Relaxed point defects in KNa5As2 (Immm)

Each is one defect in a periodic cell, named by the atoms that it adds and removes. Nearby atoms may have rearranged, and its site needn't be the most stable one. Unless it was free, the lattice is the bulk crystal's, which may come from another functional.

One interstitial H atom (As8HK4Na20, net moment 0.5 μB), relaxed in r2SCAN+rVV10 with the lattice free:
33
Lattice="-9.7799 0 0 14.6698 8.906 0 -44.0094 -17.812 -11.0509" pbc="T T T"
Na -36.68 -11.958 -9.117
Na -31.79 -6.038 -9.117
Na -31.79 -11.871 -8.899
Na -26.9 -6.125 -8.899
As -31.79 -8.965 -8.361
As -26.9 -9.031 -8.361
As -24.509 -4.545 -8.183
As -19.511 -4.545 -8.183
Na -34.258 -10.584 -7.691
Na -29.323 -10.584 -7.691
Na -29.368 -7.411 -7.691
Na -24.433 -7.411 -7.691
K -22.01 -4.545 -5.592
K -17.12 -4.545 -5.47
Na -17.12 -0.092 -5.531
Na -12.231 -0.092 -5.531
Na -14.698 -1.678 -3.371
Na -9.763 -1.678 -3.371
Na -9.808 1.495 -3.371
Na -4.873 1.495 -3.371
As -19.619 -4.545 -2.879
As -14.621 -4.545 -2.879
As -12.231 -0.059 -2.701
As -7.341 -0.125 -2.701
Na -12.231 -2.965 -2.163
Na -7.341 2.781 -2.163
Na -17.12 -3.052 -1.945
Na -2.451 2.868 -1.945
H -2.451 4.361 -0.006
Na -0.181 4.361 -0.006
Na 5.059 4.361 -0.006
K 4.884 8.814 -0.006
K 9.774 8.814 -0.006

One interstitial H atom (As12HK6Na30, charge +1), loosely relaxed in r2SCAN+rVV10:
49
Lattice="7.3903 4.4728 -5.5437 7.3903 -4.4728 5.5437 0 -8.9456 -11.0874" pbc="T T T"
Na 7.309 -6.079 -13.31
Na 7.309 -2.857 -13.26
Na 4.901 -4.471 -11.081
Na 9.85 -4.36 -11.089
H 2.451 -8.696 -9.798
Na 2.464 -5.971 -8.852
Na 7.397 -6.03 -8.934
Na 12.314 -6.031 -8.938
Na 7.371 -2.888 -8.883
As 7.393 -8.945 -8.359
As 12.318 -8.946 -8.36
As 9.856 -4.476 -8.353
As 7.391 -0.002 -8.362
As 2.465 -8.965 -8.273
As 4.924 -4.479 -8.269
Na 5.01 -10.551 -7.77
Na 9.857 -7.37 -7.767
Na 9.856 -1.575 -7.764
Na 9.856 -10.531 -7.675
Na 5.01 -7.33 -7.718
Na 4.925 -1.566 -7.714
Na 7.39 -0.006 -5.556
Na 7.425 -8.946 -5.538
K 7.347 -4.473 -5.527
K 12.363 -4.473 -5.529
K 2.465 -4.398 -5.51
Na 9.854 -7.352 -3.355
Na 9.855 -1.606 -3.365
Na 9.854 1.486 -3.356
Na 4.891 1.56 -3.391
Na 4.949 -7.362 -3.341
Na 4.925 -1.578 -3.341
As 4.929 -4.475 -2.82
As 9.854 -4.479 -2.793
As 7.396 -8.952 -2.726
As 2.465 -0.005 -2.675
As 7.4 0.006 -2.744
As 12.31 0.007 -2.747
Na 7.394 -6.039 -2.171
Na 2.464 -2.912 -2.151
Na 7.394 -2.917 -2.193
Na 12.315 -2.917 -2.193
K 5.174 -0.014 -0.076
K 14.528 -0.016 -0.079
Na 4.929 -4.48 -0.015
Na 9.855 -4.493 0.023
K 9.854 -0.07 0.012
Na 7.394 -6.05 2.202
Na 7.431 -2.91 2.15
